Relaxed surfaces of LiTi16O9C14Ta5 (P1)

Miller indices refer to the conventional cell with roughly a = 5.3 Å, b = 5.3 Å, c = 19.6 Å, alpha = 92.6°, beta = 84.9°, gamma = 120.0°. A slab's termination, or an adsorbate's site, needn't be the most stable one. Unless it was free, the lattice is the bulk crystal's, which may come from another functional.

A (11-5) slab (70 C, 5 Li, 45 O, 25 Ta and 80 Ti atoms), relaxed in r2SCAN with the first 45 atoms held:
225
Lattice="9.1898 0 0 3.537 24.1952 0 0 0 24.0228" pbc="T T F"
O 1.767 1.171 11.832
Ta 9.429 11.994 11.776
Ta 3.314 15.127 11.82
Ti 6.38 15.13 11.837
C 4.859 16.687 11.807
C 7.92 16.675 11.798
C 10.964 16.678 11.811
Ti 6.382 18.095 11.85
Ti 9.471 18.107 11.849
O 10.944 19.534 11.78
Ti 6.435 21.131 11.782
O 7.864 22.516 11.782
O 7.989 1.279 11.917
Ti 6.297 2.79 11.889
Ti 9.354 2.85 11.947
Ti 3.277 2.857 11.921
Ti 9.4 5.858 11.915
C 1.748 7.38 11.911
C 4.797 7.39 11.916
C 7.903 7.386 11.907
Ti 3.202 8.82 11.901
Ta 6.44 8.843 11.906
C 1.784 10.446 11.893
C 7.91 10.445 11.888
Ti 3.216 12.081 11.877
Ta 6.439 12.08 11.89
C 4.838 13.538 11.858
C 10.968 13.541 11.854
C 7.902 13.561 11.888
Ti 9.426 15.083 11.864
Ti 3.329 18.147 11.901
O 4.992 19.657 11.871
Ti 3.551 23.805 11.934
O 4.688 1.272 11.986
C 4.797 4.248 11.977
C 7.874 4.241 11.969
C 1.725 4.258 11.986
Ti 3.285 5.806 11.962
Ta 6.336 5.786 11.951
Ti 9.416 8.918 12.038
O 7.83 19.725 11.976
Li 9.519 21.212 11.972
O 11.157 22.553 12
O 5.168 22.709 12.075
Ti 6.752 24.034 12.247
C 1.809 7.348 7.44
C 7.856 7.342 7.407
C 1.777 10.434 7.412
C 4.841 13.586 7.434
C 7.89 13.593 7.441
O 7.448 19.538 7.36
C 1.735 4.277 7.548
C 4.79 4.328 7.476
C 7.863 4.283 7.53
C 4.837 10.408 7.464
C 7.907 10.445 7.463
C 10.963 13.562 7.459
O 5.267 22.511 7.526
C 1.705 1.228 7.625
C 4.773 1.187 7.579
C 7.845 1.164 7.599
Ti 3.175 5.691 7.624
Ta 9.446 8.874 7.597
Ti 3.181 8.968 7.589
Ta 6.48 8.976 7.628
Ta 3.306 12.011 7.586
Ti 6.37 12.03 7.584
Ti 9.422 11.953 7.606
Ti 3.285 15.04 7.635
Ti 6.356 15.02 7.647
Ti 9.518 14.968 7.604
O 10.927 16.38 7.614
O 4.943 16.645 7.609
O 7.649 16.763 7.642
Li 9.253 18.772 7.647
Ti 3.256 2.745 7.714
Ta 6.315 2.718 7.729
Ti 9.38 2.762 7.707
Ta 6.411 5.724 7.655
Ti 9.4 5.83 7.652
O 11.525 22.499 7.748
Ti 6.254 18.132 7.814
O 11.074 19.721 7.837
O 4.931 19.793 7.779
O 8.073 22.485 7.776
Ti 9.806 23.981 7.771
Ti 6.745 24.061 7.812
Ti 3.299 20.833 7.87
Ti 6.568 21.121 7.942
Ti 3.746 24.02 7.857
Ta 4.836 10.431 9.635
C 3.301 15.094 9.637
C 9.443 15.118 9.64
Ti 10.955 16.58 9.622
C 3.283 5.836 9.73
C 6.348 5.829 9.715
C 9.379 5.836 9.743
Ta 1.793 7.324 9.731
Ti 7.841 7.295 9.746
C 3.312 8.888 9.706
C 6.39 8.894 9.701
Ta 1.813 10.481 9.739
Ti 7.829 10.506 9.734
C 3.297 12.009 9.678
C 6.37 11.995 9.67
C 9.425 11.985 9.678
Ti 4.828 13.519 9.736
Ta 7.903 13.563 9.68
Ti 10.965 13.572 9.703
C 6.352 15.136 9.661
Ti 4.76 16.579 9.725
Ti 7.976 16.613 9.731
O 6.283 18.089 9.679
O 9.486 18.14 9.67
O 3.258 20.947 9.719
O 9.794 23.897 9.735
Ti 1.707 1.312 9.79
Ti 4.777 1.311 9.819
Ti 7.847 1.313 9.82
C 3.263 2.74 9.814
C 9.372 2.741 9.804
C 6.313 2.757 9.801
Ta 1.721 4.278 9.801
Ti 4.779 4.305 9.788
Ti 7.88 4.274 9.809
Ti 4.8 7.371 9.845
O 3.237 18.139 9.811
Ti 10.933 19.522 9.795
O 6.497 21.07 9.844
Ti 8.151 22.238 9.807
O 3.682 23.956 9.829
O 6.858 23.999 9.778
Li 4.842 19.742 9.875
O 9.688 21.166 9.965
Ti 11.313 22.544 10.07
Ti 10.992 19.585 13.937
Ti 11.059 22.718 13.941
O 12.549 23.996 13.912
O 6.348 2.727 14.011
Ti 7.836 10.397 14.046
Ta 4.833 13.532 13.969
Ti 7.859 13.603 14.027
C 9.442 15.083 14.049
Ti 4.837 16.636 13.98
Ti 10.982 16.641 13.978
Ta 7.926 16.654 13.965
C 3.326 18.161 13.995
C 6.375 18.184 13.982
C 9.466 18.183 13.99
Ti 4.86 19.616 13.97
Ti 7.917 19.608 13.993
O 6.372 21.065 13.957
O 9.578 21.144 14.014
Ti 4.742 1.114 14.104
O 3.402 2.78 14.102
O 9.414 2.81 14.062
Ti 1.693 4.335 14.057
Ti 4.852 4.404 14.086
Ti 7.897 4.383 14.092
C 3.303 5.804 14.128
C 9.406 5.817 14.127
Ti 7.896 7.342 14.098
Ta 1.753 7.365 14.084
Ti 4.818 7.417 14.051
C 3.315 8.94 14.095
C 6.364 8.923 14.115
C 9.406 8.943 14.101
Ta 1.839 10.425 14.051
C 3.319 11.998 14.076
C 6.409 11.994 14.09
Ta 11.006 13.601 14.058
C 3.301 15.099 14.071
C 6.387 15.094 14.065
O 3.282 21.165 14.113
Li 4.92 22.754 14.102
O 6.669 24.044 14.131
O 6.315 0.029 14.18
C 6.349 5.83 14.163
Ti 4.819 10.477 14.178
Ti 7.914 1.405 14.276
Ti 6.397 21.107 15.915
Ti 9.387 2.638 16.041
Ti 3.354 2.834 16.035
Ti 3.317 21.131 16.023
Ti 9.45 21.121 15.952
O 10.965 22.5 15.963
Ti 6.594 23.981 15.988
Ti 3.281 5.942 16.149
Ta 9.447 15.072 16.13
Ta 6.438 15.215 16.147
Ta 3.332 18.186 16.069
Ti 6.381 18.199 16.081
Ti 9.452 18.175 16.068
C 7.933 19.716 16.13
O 5.132 22.661 16.077
O 4.46 1.258 16.153
O 7.99 1.369 16.15
O 1.867 4.286 16.232
O 4.661 4.327 16.213
O 8.225 4.252 16.193
Ti 6.309 5.917 16.173
Ti 9.412 5.94 16.173
Ti 3.305 8.917 16.209
Ta 6.367 8.9 16.186
Ti 9.431 8.959 16.18
Ti 3.182 11.918 16.187
Ta 6.491 11.942 16.158
Ti 3.225 15.212 16.161
C 4.869 19.739 16.204
C 10.971 19.739 16.191
Li 6.58 0.067 16.305
C 7.884 7.32 16.35
C 1.768 7.36 16.341
C 1.769 10.476 16.313
C 4.834 10.508 16.329
C 7.924 10.477 16.331
Ti 9.446 12.023 16.292
C 11.027 13.552 16.338
C 4.842 16.598 16.324
C 10.983 16.636 16.269
C 7.905 16.658 16.272
O 7.818 22.597 16.324
O 1.88 1.592 16.358
C 4.832 7.343 16.35
C 7.879 13.562 16.396

A (2-16) slab (70 C, 5 Li, 45 O, 25 Ta and 80 Ti atoms), relaxed in r2SCAN with the first 45 atoms held:
225
Lattice="9.2315 0 0 0.1144 24.4487 0 0 0 24.0063" pbc="T T F"
O 3.13 24.313 11.712
O 6.368 24.353 11.722
C 0.041 2.788 11.826
C 3.109 2.804 11.797
C 6.188 2.794 11.813
Ta 7.717 4.342 11.847
Ta 4.662 7.469 11.839
Ti 1.534 22.59 11.809
Ti 7.752 1.338 11.9
Ti 1.529 1.353 11.854
Ti 4.685 1.385 11.871
Ti 1.587 4.351 11.852
Ti 4.651 4.403 11.898
C 0.047 5.946 11.906
C 3.112 5.92 11.938
C 6.188 5.926 11.922
Ti 7.636 7.372 11.944
Ti 8.092 22.548 11.873
O 0.139 24.179 11.881
Ti 1.671 7.366 11.952
C 3.121 9.003 11.968
C 6.194 9.006 11.968
Ta 1.664 10.608 12.034
Ta 7.658 10.61 12.025
O 0.154 21.129 12.01
O 6.508 21.221 12.026
Ti 4.652 10.537 12.146
C 3.143 12.072 12.081
C 6.187 12.082 12.065
C 9.265 12.088 12.064
Ti 4.658 13.603 12.113
Ta 1.579 13.663 12.136
Ti 7.748 13.654 12.136
Ti 4.636 16.643 12.133
Ti 1.577 16.662 12.123
O 0.124 18.237 12.09
O 2.987 18.153 12.124
Ti 1.528 19.749 12.147
O 2.943 21.149 12.147
C 3.132 15.215 12.181
C 6.196 15.196 12.19
C 9.273 15.214 12.175
Ti 7.78 16.637 12.162
Li 7.867 19.664 12.187
O 6.272 18.08 12.294
O 0.012 0.335 7.329
C 3.13 5.937 7.491
C 6.192 5.925 7.493
C 0.049 5.956 7.491
C 6.19 9.076 7.548
O 2.818 2.826 7.596
O 6.523 2.812 7.599
O 0.064 2.919 7.639
Ti 4.662 4.581 7.606
C 0.048 9.105 7.585
C 3.13 9.074 7.572
C 3.079 12.16 7.557
C 6.248 12.166 7.56
C 9.276 15.195 7.641
Ti 1.551 4.529 7.68
Ti 7.768 4.5 7.696
Ti 1.595 7.51 7.657
Ta 7.725 7.504 7.674
Ti 4.657 7.573 7.693
Ti 1.717 10.51 7.734
Ti 7.604 10.519 7.731
Ta 4.66 10.629 7.75
C 3.138 15.225 7.732
C 6.205 15.237 7.733
Ti 7.679 1.25 7.826
Ti 1.55 1.37 7.812
Ti 4.659 13.676 7.818
Ta 1.676 13.791 7.821
Ta 7.653 13.802 7.804
C 9.267 18.307 7.831
O 0.277 21.335 7.826
Ta 1.586 16.778 7.948
Ti 4.665 16.756 7.947
Ti 7.757 16.783 7.937
C 3.143 18.307 7.853
C 6.205 18.304 7.876
O 3.024 21.145 7.871
O 2.704 24.158 7.873
O 6.683 24.264 7.934
Ti 4.685 19.672 8.039
Li 7.81 22.58 8.019
Ti 1.561 19.659 8.143
Ti 7.725 19.657 8.114
O 6.315 21.089 8.146
Ti 1.782 22.446 8.081
C 4.67 4.375 9.647
O 4.66 1.3 9.72
O 1.649 1.383 9.715
O 7.697 1.4 9.689
Ti 6.133 2.947 9.725
C 1.575 4.393 9.699
C 7.733 4.395 9.685
Ta 3.12 5.935 9.738
Ti 6.19 5.928 9.742
Ta 0.057 9.059 9.716
Ti 3.169 2.934 9.756
Ti 0.078 2.975 9.758
Ti 0.047 5.995 9.805
C 1.583 7.502 9.763
C 4.668 7.529 9.757
C 7.724 7.486 9.754
Ti 3.042 8.973 9.835
Ti 6.266 8.975 9.841
C 1.584 10.583 9.823
C 7.737 10.582 9.822
Ti 3.452 24.125 9.761
Ti 6.118 24.096 9.765
Ta 3.1 12.146 9.872
Ta 6.229 12.147 9.884
C 7.746 13.646 9.889
C 1.595 13.663 9.889
C 4.65 13.667 9.925
O 1.911 22.643 9.92
O 4.731 22.668 9.915
Ti 9.273 12.102 9.984
Ti 3.15 15.201 10.02
Ta 6.186 15.207 10.013
Ti 9.271 15.193 10.005
C 1.591 16.726 10.017
C 4.655 16.736 10.025
C 7.749 16.736 10.034
Ti 9.255 18.175 10.048
O 4.72 19.74 9.982
O 7.637 19.658 10.036
O 7.578 22.673 10.021
Ti 3.168 18.159 10.072
Ti 6.207 18.154 10.109
O 1.632 19.636 10.095
Ti 6.143 21.32 10.085
Li 3.364 21.198 10.26
O 4.758 22.725 13.867
O 1.722 22.762 13.9
O 7.792 22.754 13.89
Ti 3.262 24.249 13.913
Ti 6.23 24.252 13.914
C 1.578 1.25 13.95
C 4.66 1.258 13.971
C 7.715 1.263 13.96
Ti 0.042 2.822 13.991
Ta 3.108 2.782 13.976
Ti 6.193 2.793 13.973
Ta 0.042 5.888 14.002
Ti 3.492 21.051 14.037
Ti 6.091 21.07 13.973
Ti 0.175 24.274 13.971
C 1.578 4.347 14.075
C 7.714 4.34 14.086
C 4.662 4.377 14.079
Ti 3.05 5.801 14.067
Ti 6.253 5.797 14.082
C 7.72 7.419 14.148
O 7.589 19.613 14.08
O 1.836 19.706 14.088
C 1.59 7.42 14.154
Ta 3.07 9.006 14.151
Ta 6.252 9.005 14.156
C 1.577 10.515 14.246
C 4.644 10.505 14.226
C 7.753 10.489 14.242
Ti 9.269 12.026 14.217
Ta 6.189 12.063 14.243
Ti 9.18 15.09 14.249
O 4.712 16.689 14.237
O 4.743 19.591 14.15
Ti 9.261 8.961 14.264
Ti 3.138 12.08 14.251
C 1.571 13.638 14.315
C 4.645 13.627 14.328
C 7.742 13.61 14.298
Ti 3.18 15.078 14.276
Ti 6.171 15.079 14.279
O 1.59 16.595 14.27
O 7.592 16.574 14.256
Li 3.267 18.175 14.265
Ti 6.109 18.191 14.262
Ti 1.634 19.741 15.901
Ti 7.899 19.673 15.866
Ti 4.756 22.712 15.926
Ti 1.648 22.783 15.867
Ti 7.876 22.773 15.864
Ti 1.571 1.214 16.042
Ti 4.652 1.233 16.036
Ta 7.736 1.224 16.03
O 3.007 21.208 16.024
O 6.567 21.203 15.967
Ta 4.658 4.326 16.139
Ti 1.529 16.717 16.109
O 6.626 18.366 16.101
O 0.163 21.137 16.136
C 3.23 24.108 16.081
C 6.3 24.095 16.113
C 3.104 2.753 16.249
Ti 1.658 4.164 16.171
Ti 7.646 4.177 16.164
Ta 1.697 7.446 16.245
Ta 7.613 7.455 16.243
C 0.161 24.144 16.185
C 0.034 2.811 16.274
C 6.19 2.761 16.257
Ti 4.651 10.443 16.316
Ta 1.574 10.513 16.324
Ti 7.745 10.496 16.34
Ti 1.584 13.518 16.311
Ti 7.709 13.497 16.32
O 9.281 15.316 16.323
Li 7.514 16.587 16.323
O 2.639 18.211 16.289
O 0.148 18.472 16.265
C 3.077 5.832 16.399
C 6.23 5.836 16.393
Ti 4.651 7.37 16.366
C 6.183 8.919 16.431
C 9.268 8.897 16.449
Ti 4.761 13.465 16.365
O 6.254 14.893 16.375
O 2.761 15.274 16.351
C 3.136 8.919 16.454
C 6.203 12.043 16.484
C 3.115 12.1 16.505
C 9.279 12.079 16.513

A (-125) slab (70 C, 5 Li, 45 O, 25 Ta and 80 Ti atoms), relaxed in r2SCAN with the first 45 atoms held:
225
Lattice="9.1718 0 0 -3.4168 24.129 0 0 0 23.9875" pbc="T T F"
O 4.678 4.423 11.797
O 7.679 1.595 11.897
Li 6.269 3.102 11.937
Ti 0.085 5.704 11.914
O 7.362 7.334 11.856
Ti 5.92 8.946 11.914
Ta -0.237 18.13 11.864
Ta 2.797 21.269 11.933
Ti 5.867 21.257 11.929
C -1.788 22.817 11.911
C 1.258 22.819 11.921
C 4.335 22.821 11.933
Ti 0.066 0.126 11.985
Ti 3.189 0.119 11.968
Ti 6.189 0.134 12.012
O 1.785 1.668 12.01
Ti 3.048 3.206 12.008
O 1.556 4.466 12.003
O 1.18 7.389 11.998
O 4.468 7.401 12.03
Ti 2.902 8.949 11.954
Ti -0.23 8.956 11.992
C 1.311 10.375 12.029
C 4.351 10.37 12.024
C 7.441 10.378 12.028
Ti 2.834 11.922 12.003
Ta 5.88 11.925 12.026
Ti -0.225 11.986 11.974
C -1.747 13.522 11.987
C 1.281 13.505 11.96
C 4.353 13.513 11.984
Ta 2.74 14.967 11.971
Ti 5.971 14.954 11.981
C -1.791 16.578 11.972
C 1.27 16.575 11.972
Ta 2.732 18.205 11.975
Ti 5.948 18.221 11.976
C -1.793 19.686 11.967
C 1.269 19.684 11.972
C 4.358 19.674 11.955
Ti -0.244 21.222 11.975
O 4.582 1.686 12.107
Ti -0.246 15.047 12.111
O 7.612 4.718 12.191
Ti 5.931 5.88 12.171
O 4.858 1.448 7.547
O 7.267 4.508 7.502
C 4.362 10.466 7.518
C -1.823 13.496 7.505
C 1.315 13.483 7.469
C -1.79 16.593 7.513
C 1.262 16.593 7.516
C 1.269 19.731 7.54
C 4.334 19.715 7.547
C -1.787 19.756 7.535
C 4.348 7.327 7.617
C 7.445 7.358 7.641
C 1.308 10.408 7.579
C 7.424 10.427 7.588
C 4.344 16.555 7.552
Li 6.344 0.034 7.664
C 1.309 7.291 7.66
Ta 2.754 11.85 7.697
Ti 5.984 11.846 7.692
Ti -0.239 11.972 7.707
Ta -0.267 15.024 7.672
Ta 2.69 15.111 7.699
Ti 5.984 15.128 7.667
Ti -0.247 18.12 7.691
Ta 2.798 18.173 7.69
Ti 5.882 18.151 7.658
Ti 5.76 21.135 7.697
Ti -0.242 21.174 7.736
O 4.278 22.569 7.726
O 1.288 22.788 7.744
O -1.383 22.881 7.73
O 1.814 1.535 7.806
O 7.798 1.854 7.831
O 1.154 4.383 7.765
O 4.544 4.429 7.819
Ti 2.882 5.932 7.792
Ti 5.953 5.968 7.848
Ti 2.825 8.847 7.753
Ti -0.224 8.891 7.753
Ta 5.886 8.887 7.764
Ti 2.792 21.178 7.768
Ti 3.341 0.281 7.92
Ti 0.407 2.638 7.899
Ti 6.029 2.948 7.901
Ti -0.28 5.926 7.883
O 0.179 2.861 9.749
Ta 4.361 16.573 9.717
C 5.859 21.262 9.73
O 3.176 0.132 9.811
O 6.38 0.121 9.814
Ti 7.652 1.649 9.838
Ti 4.674 4.152 9.789
O 2.855 5.878 9.765
O 5.811 5.897 9.832
Ti 7.458 7.459 9.832
C -0.232 8.868 9.848
C 2.857 8.876 9.848
C 5.9 8.88 9.84
Ti 4.372 10.432 9.83
C -0.23 11.966 9.801
C 2.831 11.974 9.773
C 5.888 11.962 9.778
Ti 1.337 13.431 9.82
Ta -1.798 13.453 9.784
C 2.784 15.031 9.77
C 5.856 15.024 9.782
Ta -1.823 16.622 9.815
Ti 1.33 16.642 9.822
C -0.226 18.131 9.766
C 2.792 18.146 9.759
C 5.866 18.134 9.774
Ta -1.782 19.708 9.778
Ti 1.266 19.696 9.795
Ti 4.353 19.659 9.837
C 2.813 21.242 9.762
C -0.234 21.282 9.767
Ti -1.796 22.74 9.818
Ti 1.298 22.728 9.835
Ti 4.39 22.712 9.775
O 0.013 0.136 9.91
Li 1.793 1.6 9.927
O 6.184 2.957 9.877
O -0.176 5.876 9.856
Ti 1.339 7.428 9.85
Ti 4.312 7.428 9.868
Ta 1.288 10.393 9.858
Ti 7.437 10.426 9.852
Ti 4.359 13.504 9.91
O 3.043 3.197 10.037
Ti 1.387 4.451 9.993
O 0.027 5.955 13.957
C 0.081 0.183 14.106
C 3.16 0.187 14.12
C 6.21 0.175 14.108
Ti 1.585 1.607 14.093
Ti 4.67 1.611 14.107
Ti 7.774 1.619 14.07
O 3.093 3.104 14.077
Li 1.614 4.627 14.071
O -0.192 8.933 14.146
O 2.809 8.862 14.053
O 5.809 8.957 14.122
Ti 1.304 10.481 14.118
Ti 4.29 10.515 14.144
Ti 7.457 10.495 14.125
Ti -1.754 13.49 14.141
Ti 4.339 13.532 14.123
Ta -1.831 16.55 14.124
Ti 1.352 16.515 14.136
Ta -1.819 19.714 14.149
Ti 1.312 19.734 14.138
Ta 4.352 19.663 14.059
Ta -1.801 22.782 14.089
Ti 1.261 22.775 14.075
Ti 4.345 22.764 14.11
O 6.322 3.149 14.173
O 0.02 3.166 14.249
Ti 7.621 4.838 14.169
O 6.102 6.038 14.181
Ti 4.614 7.262 14.175
C -0.254 11.935 14.181
C 2.835 11.938 14.217
C 5.874 11.938 14.185
Ta 1.287 13.472 14.174
C 5.862 15.049 14.181
C -0.243 15.063 14.175
C 2.82 15.063 14.183
C 2.764 18.119 14.179
C 5.849 18.12 14.167
C -0.232 21.214 14.157
C 2.778 21.229 14.179
C 5.858 21.217 14.168
O 2.926 6.16 14.273
Ti 1.32 7.439 14.294
Ti 4.329 16.599 14.26
Ti 3.155 3.114 16.038
Ti 6.199 3.103 16.108
Ti 0.129 3.15 16.14
O 7.603 4.562 16.107
Ti 3.051 6.035 16.146
Ti 0.003 8.645 16.12
Ti 5.837 8.837 16.086
Ti 0.092 0.193 16.202
Ti 3.143 0.168 16.2
Ta 6.216 0.186 16.179
O 1.721 4.542 16.235
O 4.545 7.395 16.239
O 1 10.337 16.239
O 4.552 10.418 16.227
O 7.328 10.509 16.207
Ti -0.277 12.029 16.219
Ti 5.901 12.031 16.182
Ta 2.68 18.045 16.247
Ta -0.258 21.195 16.234
Ta 2.736 21.317 16.247
C 1.613 1.714 16.276
C 4.667 1.72 16.296
C 7.738 1.742 16.332
Li 6.362 6.119 16.334
O 1.466 7.376 16.254
Ti 2.854 12.046 16.256
Ti 2.802 15.014 16.277
Ta 5.859 15.025 16.271
Ti -0.247 15.067 16.254
Ti 5.983 18.044 16.277
Ti 5.94 21.343 16.276
O 4.398 4.638 16.438
C 1.295 13.43 16.415
C -1.77 13.473 16.402
C 4.323 13.453 16.423
C -1.774 16.593 16.421
C 1.255 16.587 16.391
C 4.328 16.617 16.414
Ti -0.273 18.14 16.392
C -1.842 19.671 16.442
C 4.336 22.716 16.434
C -1.807 22.768 16.374
C 1.269 22.764 16.391
O 7.41 7.882 16.484
C 1.299 19.669 16.489

A (-123) slab (70 C, 5 Li, 45 O, 25 Ta and 80 Ti atoms), relaxed in r2SCAN with the first 84 atoms held:
225
Lattice="9.1718 0 0 -3.3889 21.4966 0 0 0 27.292" pbc="T T F"
Ta 1.336 7.581 11.615
Ti 7.462 7.582 11.591
Ti 4.403 7.651 11.577
Ti -0.172 18.593 11.61
Ti 5.877 18.598 11.628
Ti 2.828 18.599 11.656
O 4.319 20.054 11.839
C -0.191 9.145 11.895
C 5.909 9.141 11.87
C 2.881 9.152 11.9
O -1.576 20.102 11.965
O 1.221 20.1 12.063
Li 6.297 0.025 12.183
Ti 1.427 10.556 12.183
Ta 7.368 10.57 12.176
Ti 3.076 0.113 12.273
O 4.706 1.347 12.313
Ti 4.381 10.62 12.329
O 1.584 1.347 12.524
C 2.837 12.148 12.503
C 5.898 12.145 12.502
Ti 0.113 2.578 12.687
Ta 4.391 13.691 12.71
O 7.64 1.556 12.758
Ta -1.812 13.741 12.835
Ti 1.404 13.756 12.839
Ti 5.959 2.699 12.974
O 7.39 4.186 12.959
O 1.208 4.21 13.11
O 4.495 4.216 13.143
C -0.186 15.184 13.113
C 2.835 15.193 13.127
C 5.896 15.19 13.131
Ti 5.948 5.752 13.342
Ti -0.202 5.747 13.42
Ti 2.93 5.747 13.382
Ta -1.747 16.75 13.413
Ti 1.323 16.739 13.407
Ti 4.383 16.696 13.445
C 1.339 7.129 13.743
C 4.379 7.125 13.738
C 7.469 7.132 13.743
C -0.209 18.27 13.726
C 2.84 18.271 13.704
C 5.886 18.271 13.714
Ti 2.862 8.649 14.031
Ti -0.197 8.718 14.016
Ti 4.4 19.66 14.05
Ta 5.908 8.648 14.054
Ti -1.772 19.666 14.096
Ti 1.277 19.665 14.068
C 1.309 10.208 14.309
C 4.381 10.212 14.334
C 7.453 10.219 14.339
O -0.281 21.121 14.279
O 2.996 21.169 14.404
O 5.793 21.167 14.503
Li 1.697 1.092 14.622
Ta 2.768 11.637 14.615
Ti 5.999 11.623 14.623
Ti 7.648 1.18 14.713
O 0.106 2.414 14.752
Ti -0.219 11.687 14.768
C -1.763 13.215 14.942
C 1.298 13.212 14.941
O 6.156 2.414 14.963
Ti 4.685 3.645 15.126
Ta -0.209 14.758 15.15
O 3.04 2.623 15.198
Ta 2.76 14.808 15.274
Ti 5.976 14.823 15.278
Ti 1.359 3.766 15.413
O 2.79 5.253 15.399
O 5.78 5.277 15.549
O -0.104 5.283 15.583
C -1.765 16.26 15.566
C 1.297 16.257 15.57
C 4.386 16.251 15.552
Ti 1.348 6.819 15.781
Ti 7.502 6.814 15.821
Ti 5.895 17.806 15.846
Ti 4.37 6.814 15.86
Ti -0.217 17.763 15.884
Ta 2.825 17.817 15.852
Ti 4.406 8.917 7.358
C 2.954 10.192 7.578
C 5.838 10.202 7.568
O 4.496 20.943 7.729
Ta 7.295 11.641 8.022
Ti 1.446 11.653 7.991
Ta 4.349 11.723 7.967
O 7.619 2.278 8.062
C 2.819 13.155 8.132
C 5.918 13.152 8.14
Ti 8.985 0.891 8.231
C -0.185 13.06 8.16
Ti 6.474 0.703 8.328
O 4.812 2.04 8.434
O 1.348 2.231 8.383
Ta -1.716 14.612 8.638
Ti 1.313 14.606 8.606
Ti 4.378 14.613 8.639
Ti 2.84 3.652 8.711
Ti -0.129 3.683 8.811
Ti 5.961 3.677 8.767
C 1.385 5.045 8.838
C 4.413 4.991 8.776
C 7.491 5.051 8.832
C 5.905 16.142 8.799
C -0.199 16.155 8.807
C 2.842 16.153 8.804
Ti -0.171 6.536 9.276
Ti 2.867 6.485 9.266
Ta 5.964 6.507 9.259
C 4.397 8.077 9.276
Ti -1.732 17.506 9.307
Ti 1.279 17.525 9.271
Ti 4.395 17.476 9.264
C 1.315 8.022 9.41
C 7.494 8.027 9.414
O 3.009 19.029 9.547
Ta 2.746 9.466 9.65
O -0.275 18.899 9.583
O 5.855 19.005 9.601
Ti 6.065 9.444 9.655
Ti 4.309 20.505 9.786
O 0.272 0.241 9.916
Ti -0.193 9.493 9.852
Li -1.545 20.404 9.925
C 1.314 11.066 10.011
C 7.414 11.073 10.008
O 6.162 0.279 10.191
O 3.091 0.491 10.308
Ti 4.717 1.464 10.303
Ta -0.181 12.601 10.299
Ta 2.799 12.653 10.402
Ti 5.959 12.674 10.413
Ti 1.456 1.74 10.544
O 2.923 3.168 10.624
O -0.132 3.139 10.72
O 5.862 3.182 10.697
C -1.744 14.141 10.653
C 1.314 14.125 10.666
C 4.404 14.125 10.664
Ti 1.367 4.672 11.049
Ti 4.364 4.678 11.024
Ti 7.524 4.69 11.004
Ti -0.187 15.605 11.038
Ti 5.9 15.647 11.003
Ta 2.844 15.653 10.996
C -0.193 6.086 11.322
C 2.905 6.106 11.305
C 5.936 6.099 11.288
C -1.739 17.179 11.281
C 1.307 17.184 11.271
C 4.388 17.189 11.296
C -0.219 8.211 16.169
C 2.875 8.206 16.18
C 5.913 8.202 16.175
C -1.753 19.291 16.161
C 1.278 19.296 16.161
C 4.368 19.299 16.161
Ti 7.446 9.74 16.438
Ti 4.368 9.77 16.41
Ti -0.191 20.704 16.416
Ti 2.792 20.687 16.427
Ti 5.872 20.689 16.439
Ta 1.313 9.733 16.462
O 7.685 0.655 16.717
O 1.74 0.691 16.821
C -0.208 11.294 16.812
C 2.858 11.267 16.783
C 5.899 11.26 16.773
O 4.615 0.691 16.909
Li 6.163 2.133 16.983
Ta -1.795 12.745 17.074
Ti 1.394 12.705 17.08
Ti 4.364 12.779 17.121
Ti 3.035 2.356 17.182
O 4.62 3.485 17.172
O 1.54 3.546 17.408
O 7.511 3.608 17.481
C 2.763 14.298 17.486
C 5.915 14.3 17.469
Ti 0.078 4.81 17.637
Ta 4.368 15.875 17.653
Ta -1.799 15.961 17.65
Ti 1.362 15.983 17.682
O 7.376 6.282 17.833
Ti 5.854 4.888 17.894
O 4.531 6.341 17.92
O 1.175 6.373 17.89
C -0.213 17.273 18.122
C 2.809 17.341 18.079
C 5.891 17.332 18.095
Ti -0.208 7.938 18.208
Ti 2.861 7.852 18.183
Ti 5.918 7.9 18.162
Ta -1.752 18.888 18.198
Ti 1.296 18.888 18.216
Ti 4.346 18.864 18.209
Ti 7.748 0.226 18.634
C 1.316 9.235 18.644
C 2.807 20.336 18.602
C 5.867 20.33 18.618
Ti 1.593 0.246 18.701
C 4.361 9.207 18.658
C 7.445 9.26 18.659
C -0.232 20.373 18.664
Ti 4.717 0.269 18.754
Ti 2.851 10.729 18.799
Ta 5.876 10.752 18.795
Ti -0.218 10.857 18.831
O 2.974 1.701 18.996
O 6.318 1.581 19.136
Ti 7.62 3.058 19.225
C 1.424 12.238 19.217
C -1.844 12.26 19.222
O -0.131 1.603 19.299
C 4.361 12.301 19.282
Li 1.289 2.964 19.383
Ta 2.811 13.603 19.426
Ti 5.955 13.62 19.425
O -0.143 4.254 19.455
O 6.152 4.311 19.52
